Relaxed structures from a DFT study of H at the coincidence interface of Ru(0001) with Ta-terminated WC-type TaN(0001)

They can include metastable forms and reference structures, such as a clean host or a free molecule. Learned potentials proposed many of the starting structures, and made any amorphous part.

A slab (HN39Ru96Ta52), relaxed in r2SCAN with the first 42 atoms held:
188
Lattice="10.8172 0 0 -5.4086 9.368 0 0 0 34.49" pbc="T T F"
N 2.883 0.714 13.628
N 8.751 2.142 13.628
N 0.848 2.871 13.631
N 4.58 6.51 13.628
N -3.352 7.194 13.631
N 2.492 8.67 13.631
N 5.404 9.367 13.605
N 5.805 1.44 13.663
N 3.747 3.616 13.663
N 6.661 4.31 13.663
N -1.231 5.018 13.668
N 1.672 5.795 13.668
N -0.453 7.921 13.668
Ta 4.495 0.215 15.116
Ta 7.492 1 15.118
Ta -0.374 1.65 15.082
Ta 2.523 2.375 15.118
Ta 5.404 3.122 15.115
Ta 8.376 3.787 15.116
Ta 0.52 4.523 15.118
Ta 3.342 5.363 15.116
Ta 6.198 5.991 15.118
Ta -1.757 6.651 15.118
Ta 1.225 7.56 15.118
Ta 4.16 8.221 15.082
Ta -3.798 8.863 15.082
Ru 4.09 2.314 17.349
Ru 6.762 2.387 17.349
Ru 5.362 4.665 17.349
Ru 2.726 0.024 17.378
Ru 1.235 2.34 17.374
Ru 9.427 2.351 17.378
Ru 2.607 4.584 17.386
Ru -2.748 4.813 17.386
Ru 4.06 6.991 17.378
Ru -4.005 7.124 17.374
Ru 0.128 9.337 17.386
Ru 2.757 9.27 17.374
Ru 5.404 9.367 17.368
Ru -0.106 4.707 17.526
Ru 1.378 6.925 17.526
Ru -1.285 7.102 17.526
H -0.004 6.244 5.531
Ta 4.569 0.255 6.505
Ta 7.482 0.953 6.507
Ta -0.417 1.688 6.5
Ta 2.487 2.408 6.507
Ta 5.405 3.122 6.505
Ta 8.305 3.832 6.505
Ta 0.415 4.554 6.508
Ta 3.34 5.279 6.505
Ta 6.244 6.005 6.507
Ta -1.677 6.727 6.508
Ta 1.25 7.453 6.508
Ta 4.149 8.165 6.5
Ta -3.743 8.88 6.5
N 10.813 -0.001 7.962
N 2.909 0.722 7.968
N 5.818 1.441 7.973
N 8.731 2.161 7.968
N 0.83 2.878 7.965
N 3.742 3.604 7.973
N 6.653 4.321 7.973
N -1.25 5.044 7.968
N 1.659 5.766 7.967
N 4.574 6.483 7.968
N -3.336 7.206 7.965
N -0.42 7.924 7.968
N 2.494 8.65 7.965
Ta 4.571 0.238 9.365
Ta 7.483 0.961 9.364
Ta -0.42 1.681 9.356
Ta 2.494 2.403 9.364
Ta 5.405 3.122 9.368
Ta 8.319 3.842 9.365
Ta 0.413 4.564 9.365
Ta 3.324 5.286 9.365
Ta 6.237 6.003 9.364
Ta -1.668 6.723 9.365
Ta 1.242 7.446 9.365
Ta 4.156 8.167 9.356
Ta -3.749 8.886 9.356
N 10.813 -0.001 10.786
N 2.908 0.721 10.797
N 5.817 1.44 10.807
N 8.732 2.16 10.797
N 0.831 2.887 10.798
N 3.742 3.606 10.807
N 6.655 4.32 10.807
N -1.249 5.042 10.806
N 1.66 5.768 10.806
N 4.574 6.484 10.797
N -3.33 7.2 10.798
N -0.423 7.924 10.806
N 2.486 8.647 10.798
Ta 4.564 0.237 12.241
Ta 7.479 0.96 12.237
Ta -0.416 1.681 12.221
Ta 2.495 2.407 12.237
Ta 5.404 3.122 12.246
Ta 8.324 3.837 12.241
Ta 0.42 4.567 12.245
Ta 3.326 5.293 12.241
Ta 6.24 6 12.237
Ta -1.669 6.717 12.245
Ta 1.237 7.451 12.245
Ta 4.154 8.169 12.221
Ta -3.75 8.883 12.221
Ru 1.346 0.782 19.501
Ru 4.09 0.776 19.525
Ru 6.776 0.801 19.535
Ru 9.453 0.783 19.501
Ru -0.034 3.122 19.549
Ru 2.7 3.092 19.536
Ru 5.399 3.124 19.513
Ru 8.086 3.163 19.525
Ru 4.021 5.431 19.526
Ru 6.722 5.476 19.535
Ru -2.703 7.829 19.548
Ru 2.709 7.788 19.549
Ru 5.399 7.803 19.501
Ru 1.337 5.421 19.598
Ru -1.397 5.492 19.597
Ru 0.032 7.824 19.597
Ru 2.696 0.011 21.641
Ru 8.111 0.001 21.64
Ru 10.806 0 21.621
Ru 1.337 2.333 21.64
Ru 4.05 2.338 21.641
Ru 6.75 2.348 21.642
Ru 9.442 2.34 21.641
Ru 5.391 4.682 21.641
Ru 4.053 7.018 21.641
Ru 6.744 7.035 21.64
Ru 5.41 0.016 21.653
Ru -0.024 4.678 21.678
Ru 2.7 4.665 21.653
Ru 8.081 4.687 21.653
Ru -1.363 7.04 21.678
Ru 1.353 7.019 21.678
Ru 1.335 0.78 23.799
Ru 4.043 0.782 23.805
Ru 6.75 0.784 23.808
Ru 9.453 0.783 23.799
Ru -0.017 3.119 23.803
Ru 2.688 3.12 23.807
Ru 5.393 3.125 23.796
Ru 8.098 3.127 23.805
Ru -1.372 5.466 23.807
Ru 1.339 5.463 23.807
Ru 4.039 5.466 23.805
Ru 6.741 5.47 23.807
Ru -2.724 7.812 23.802
Ru -0.013 7.813 23.807
Ru 2.694 7.81 23.803
Ru 5.392 7.811 23.799
Ru 2.686 0.003 25.943
Ru 5.391 0.004 25.943
Ru 8.097 0.001 25.942
Ru 10.8 0.002 25.943
Ru 1.333 2.342 25.941
Ru 4.04 2.345 25.942
Ru 6.741 2.344 25.942
Ru 9.446 2.342 25.943
Ru -0.018 4.684 25.946
Ru 2.688 4.685 25.943
Ru 5.392 4.684 25.942
Ru 8.093 4.685 25.943
Ru -1.371 7.029 25.946
Ru 1.336 7.028 25.946
Ru 4.041 7.028 25.943
Ru 6.743 7.03 25.941
Ru 1.335 0.784 27.987
Ru 4.041 0.786 27.989
Ru 6.742 0.782 27.99
Ru 9.446 0.783 27.988
Ru -0.02 3.125 27.987
Ru 2.686 3.126 27.989
Ru 5.39 3.125 27.99
Ru 8.091 3.125 27.989
Ru -1.372 5.468 27.986
Ru 1.335 5.464 27.987
Ru 4.041 5.464 27.989
Ru 6.745 5.466 27.99
Ru -2.721 7.81 27.987
Ru -0.016 7.81 27.986
Ru 2.687 7.808 27.987
Ru 5.392 7.808 27.988

A slab (HN39Ru96Ta52), relaxed in r2SCAN with the first 42 atoms held:
188
Lattice="10.8172 0 0 -5.4086 9.368 0 0 0 34.49" pbc="T T F"
N 2.883 0.714 13.628
N 8.751 2.142 13.628
N 0.848 2.871 13.631
N 4.58 6.51 13.628
N -3.352 7.194 13.631
N 2.492 8.67 13.631
N 5.404 9.367 13.605
N 5.805 1.44 13.663
N 3.747 3.616 13.663
N 6.661 4.31 13.663
N -1.231 5.018 13.668
N 1.672 5.795 13.668
N -0.453 7.921 13.668
Ta 4.495 0.215 15.116
Ta 7.492 1 15.118
Ta -0.374 1.65 15.082
Ta 2.523 2.375 15.118
Ta 5.404 3.122 15.115
Ta 8.376 3.787 15.116
Ta 0.52 4.523 15.118
Ta 3.342 5.363 15.116
Ta 6.198 5.991 15.118
Ta -1.757 6.651 15.118
Ta 1.225 7.56 15.118
Ta 4.16 8.221 15.082
Ta -3.798 8.863 15.082
Ru 4.09 2.314 17.349
Ru 6.762 2.387 17.349
Ru 5.362 4.665 17.349
Ru 2.726 0.024 17.378
Ru 1.235 2.34 17.374
Ru 9.427 2.351 17.378
Ru 2.607 4.584 17.386
Ru -2.748 4.813 17.386
Ru 4.06 6.991 17.378
Ru -4.005 7.124 17.374
Ru 0.128 9.337 17.386
Ru 2.757 9.27 17.374
Ru 5.404 9.367 17.368
Ru -0.106 4.707 17.526
Ru 1.378 6.925 17.526
Ru -1.285 7.102 17.526
Ta 4.573 0.239 6.505
Ta 7.483 0.96 6.504
Ta -0.42 1.682 6.5
Ta 2.493 2.402 6.504
Ta 5.405 3.122 6.507
Ta 8.317 3.843 6.505
Ta 0.412 4.564 6.506
Ta 3.324 5.283 6.505
Ta 6.237 6.003 6.504
Ta -1.667 6.724 6.506
Ta 1.243 7.445 6.506
Ta 4.156 8.165 6.5
Ta -3.747 8.886 6.5
N 10.813 -0.001 7.963
N 2.909 0.721 7.968
N 5.819 1.441 7.972
N 8.732 2.162 7.968
N 0.829 2.884 7.968
N 3.742 3.603 7.972
N 6.653 4.322 7.972
N -1.252 5.043 7.972
N 1.66 5.765 7.972
N 4.573 6.484 7.968
N -3.331 7.203 7.968
N -0.421 7.926 7.972
N 2.49 8.647 7.968
Ta 4.571 0.239 9.365
Ta 7.483 0.96 9.362
Ta -0.419 1.681 9.356
Ta 2.493 2.403 9.362
Ta 5.404 3.122 9.367
Ta 8.318 3.841 9.365
Ta 0.413 4.564 9.366
Ta 3.325 5.285 9.365
Ta 6.238 6.003 9.362
Ta -1.668 6.723 9.366
Ta 1.242 7.446 9.366
Ta 4.156 8.167 9.356
Ta -3.748 8.886 9.356
N 10.813 -0.001 10.786
N 2.908 0.721 10.797
N 5.817 1.44 10.806
N 8.732 2.16 10.797
N 0.832 2.886 10.798
N 3.742 3.606 10.806
N 6.655 4.32 10.806
N -1.249 5.042 10.807
N 1.66 5.768 10.807
N 4.574 6.484 10.797
N -3.33 7.2 10.798
N -0.423 7.924 10.807
N 2.486 8.648 10.798
Ta 4.564 0.237 12.241
Ta 7.479 0.96 12.236
Ta -0.416 1.681 12.221
Ta 2.495 2.406 12.236
Ta 5.404 3.122 12.245
Ta 8.324 3.837 12.241
Ta 0.42 4.567 12.245
Ta 3.326 5.293 12.241
Ta 6.24 6 12.236
Ta -1.669 6.717 12.245
Ta 1.237 7.451 12.246
Ta 4.154 8.169 12.221
Ta -3.75 8.883 12.221
Ru 1.351 0.782 19.502
Ru 4.094 0.776 19.525
Ru 6.781 0.8 19.534
Ru 9.458 0.782 19.501
Ru -0.029 3.121 19.549
Ru 2.705 3.09 19.536
Ru 5.404 3.123 19.513
Ru 8.091 3.161 19.526
Ru 4.026 5.429 19.525
Ru 6.727 5.475 19.536
Ru -2.698 7.828 19.548
Ru 2.714 7.786 19.548
Ru 5.404 7.802 19.501
Ru 1.341 5.42 19.597
Ru -1.392 5.492 19.597
Ru 0.037 7.823 19.596
Ru 2.705 0.011 21.643
Ru 8.119 0 21.639
Ru 1.348 2.331 21.642
Ru 4.056 2.335 21.643
Ru 6.758 2.347 21.64
Ru 9.451 2.338 21.64
Ru 5.399 4.679 21.64
Ru 4.062 7.016 21.639
Ru 6.753 7.034 21.639
Ru 5.406 9.367 21.62
Ru 5.417 0.015 21.651
Ru -0.015 4.676 21.678
Ru 2.708 4.662 21.651
Ru 8.089 4.686 21.652
Ru -1.355 7.039 21.677
Ru 1.361 7.017 21.676
Ru 1.345 0.777 23.805
Ru 4.056 0.779 23.811
Ru 6.762 0.783 23.803
Ru 9.464 0.781 23.795
Ru -0.005 3.117 23.806
Ru 2.7 3.119 23.814
Ru 5.405 3.122 23.8
Ru 8.109 3.123 23.803
Ru -1.36 5.464 23.804
Ru 1.35 5.46 23.803
Ru 4.051 5.463 23.801
Ru 6.752 5.468 23.805
Ru -2.712 7.81 23.806
Ru -0.002 7.81 23.803
Ru 2.705 7.807 23.802
Ru 5.404 7.808 23.795
Ru 2.7 0.001 25.949
Ru 8.111 0 25.943
Ru 1.347 2.34 25.947
Ru 4.054 2.343 25.949
Ru 6.755 2.339 25.94
Ru 9.46 2.337 25.94
Ru -0.003 4.682 25.943
Ru 2.701 4.689 25.935
Ru 5.404 4.682 25.939
Ru 8.107 4.682 25.938
Ru -1.355 7.027 25.943
Ru 1.348 7.024 25.947
Ru 4.057 7.024 25.944
Ru 6.755 7.028 25.938
Ru 0.003 9.365 25.934
Ru 5.398 9.363 25.935
Ru 1.341 0.777 28.005
Ru 4.065 0.778 28.007
Ru 6.759 0.782 27.988
Ru 9.46 0.783 27.986
Ru -0.016 3.129 27.984
Ru 2.7 3.133 28.009
Ru 5.419 3.129 27.987
Ru 8.106 3.122 27.984
Ru -1.359 5.465 27.98
Ru 1.346 5.461 27.985
Ru 4.059 5.461 27.987
Ru 6.76 5.463 27.986
Ru -2.705 7.792 27.984
Ru -0.003 7.804 27.985
Ru 2.702 7.804 27.984
Ru 5.409 7.801 27.986
H 2.704 1.561 29.074

A slab (HN39Ru96Ta52), relaxed in r2SCAN with the first 42 atoms held:
188
Lattice="10.8172 0 0 -5.4086 9.368 0 0 0 34.49" pbc="T T F"
N 2.883 0.714 13.628
N 8.751 2.142 13.628
N 0.848 2.871 13.631
N 4.58 6.51 13.628
N -3.352 7.194 13.631
N 2.492 8.67 13.631
N 5.404 9.367 13.605
N 5.805 1.44 13.663
N 3.747 3.616 13.663
N 6.661 4.31 13.663
N -1.231 5.018 13.668
N 1.672 5.795 13.668
N -0.453 7.921 13.668
Ta 4.495 0.215 15.116
Ta 7.492 1 15.118
Ta -0.374 1.65 15.082
Ta 2.523 2.375 15.118
Ta 5.404 3.122 15.115
Ta 8.376 3.787 15.116
Ta 0.52 4.523 15.118
Ta 3.342 5.363 15.116
Ta 6.198 5.991 15.118
Ta -1.757 6.651 15.118
Ta 1.225 7.56 15.118
Ta 4.16 8.221 15.082
Ta -3.798 8.863 15.082
Ru 4.09 2.314 17.349
Ru 6.762 2.387 17.349
Ru 5.362 4.665 17.349
Ru 2.726 0.024 17.378
Ru 1.235 2.34 17.374
Ru 9.427 2.351 17.378
Ru 2.607 4.584 17.386
Ru -2.748 4.813 17.386
Ru 4.06 6.991 17.378
Ru -4.005 7.124 17.374
Ru 0.128 9.337 17.386
Ru 2.757 9.27 17.374
Ru 5.404 9.367 17.368
Ru -0.106 4.707 17.526
Ru 1.378 6.925 17.526
Ru -1.285 7.102 17.526
Ta 4.573 0.239 6.505
Ta 7.484 0.96 6.504
Ta -0.42 1.682 6.5
Ta 2.493 2.402 6.504
Ta 5.405 3.122 6.507
Ta 8.317 3.843 6.505
Ta 0.412 4.564 6.506
Ta 3.324 5.283 6.505
Ta 6.237 6.003 6.504
Ta -1.667 6.724 6.506
Ta 1.243 7.445 6.506
Ta 4.156 8.165 6.5
Ta -3.747 8.886 6.5
N 10.813 -0.001 7.963
N 2.909 0.721 7.968
N 5.819 1.441 7.972
N 8.732 2.162 7.968
N 0.829 2.884 7.968
N 3.742 3.603 7.972
N 6.653 4.322 7.972
N -1.252 5.043 7.972
N 1.66 5.765 7.972
N 4.573 6.484 7.968
N -3.331 7.203 7.968
N -0.421 7.926 7.972
N 2.49 8.647 7.968
Ta 4.571 0.239 9.365
Ta 7.483 0.96 9.362
Ta -0.419 1.681 9.356
Ta 2.493 2.403 9.362
Ta 5.405 3.122 9.367
Ta 8.318 3.841 9.365
Ta 0.413 4.564 9.366
Ta 3.325 5.285 9.365
Ta 6.238 6.003 9.362
Ta -1.668 6.723 9.366
Ta 1.242 7.446 9.366
Ta 4.156 8.167 9.356
Ta -3.748 8.886 9.356
N 10.813 -0.001 10.786
N 2.908 0.721 10.797
N 5.817 1.44 10.806
N 8.732 2.16 10.797
N 0.832 2.886 10.798
N 3.742 3.606 10.806
N 6.655 4.32 10.806
N -1.249 5.042 10.807
N 1.66 5.768 10.807
N 4.574 6.484 10.797
N -3.33 7.2 10.798
N -0.423 7.924 10.807
N 2.486 8.648 10.798
Ta 4.564 0.237 12.241
Ta 7.479 0.96 12.236
Ta -0.416 1.681 12.221
Ta 2.495 2.406 12.236
Ta 5.404 3.122 12.245
Ta 8.323 3.837 12.241
Ta 0.42 4.567 12.245
Ta 3.326 5.293 12.241
Ta 6.24 6 12.236
Ta -1.669 6.717 12.245
Ta 1.237 7.451 12.245
Ta 4.154 8.169 12.221
Ta -3.75 8.883 12.221
Ru 1.351 0.782 19.501
Ru 4.095 0.775 19.524
Ru 6.781 0.801 19.535
Ru 9.458 0.782 19.501
Ru -0.029 3.121 19.549
Ru 2.706 3.091 19.534
Ru 5.404 3.123 19.514
Ru 8.091 3.162 19.524
Ru 4.026 5.43 19.525
Ru 6.727 5.476 19.536
Ru -2.698 7.829 19.548
Ru 2.713 7.787 19.548
Ru 5.404 7.802 19.5
Ru 1.342 5.42 19.598
Ru -1.392 5.492 19.598
Ru 0.037 7.823 19.596
Ru 2.705 0.009 21.644
Ru 8.119 0 21.639
Ru 10.816 -0.001 21.621
Ru 1.346 2.331 21.64
Ru 4.058 2.335 21.641
Ru 6.758 2.347 21.641
Ru 9.451 2.338 21.641
Ru 5.4 4.681 21.639
Ru 4.062 7.017 21.639
Ru 6.754 7.034 21.64
Ru 5.417 0.015 21.652
Ru -0.015 4.676 21.677
Ru 2.709 4.663 21.652
Ru 8.089 4.687 21.653
Ru -1.356 7.041 21.679
Ru 1.361 7.018 21.676
Ru 1.346 0.779 23.805
Ru 4.055 0.779 23.811
Ru 6.761 0.782 23.807
Ru 9.465 0.78 23.798
Ru -0.004 3.117 23.802
Ru 2.7 3.119 23.806
Ru 5.405 3.123 23.796
Ru 8.11 3.125 23.803
Ru -1.361 5.466 23.806
Ru 1.352 5.461 23.804
Ru 4.05 5.464 23.802
Ru 6.753 5.468 23.806
Ru -2.711 7.81 23.809
Ru 0 7.811 23.806
Ru 2.706 7.807 23.8
Ru 5.403 7.809 23.797
Ru 2.7 0.002 25.944
Ru 5.407 0 25.939
Ru 10.812 -0.001 25.939
Ru 1.346 2.343 25.937
Ru 4.056 2.346 25.938
Ru 6.756 2.342 25.939
Ru 9.46 2.34 25.939
Ru -0.003 4.682 25.942
Ru 2.703 4.683 25.944
Ru 5.405 4.682 25.939
Ru 8.107 4.682 25.939
Ru -1.355 7.025 25.942
Ru 1.351 7.026 25.947
Ru 4.054 7.026 25.944
Ru 6.755 7.026 25.937
Ru 2.703 9.366 25.938
Ru 1.33 0.793 28.012
Ru 4.077 0.795 28.013
Ru 6.751 0.782 27.985
Ru 9.468 0.782 27.983
Ru -0.003 3.117 27.982
Ru 2.701 3.138 27.986
Ru 5.404 3.117 27.986
Ru 8.106 3.123 27.983
Ru -1.361 5.47 27.982
Ru 1.349 5.462 27.985
Ru 4.057 5.461 27.988
Ru 6.764 5.469 27.985
Ru -2.706 7.786 28.011
Ru 0.011 7.802 27.984
Ru 2.703 7.806 27.986
Ru 5.396 7.8 27.985
H 2.706 0.003 29.049
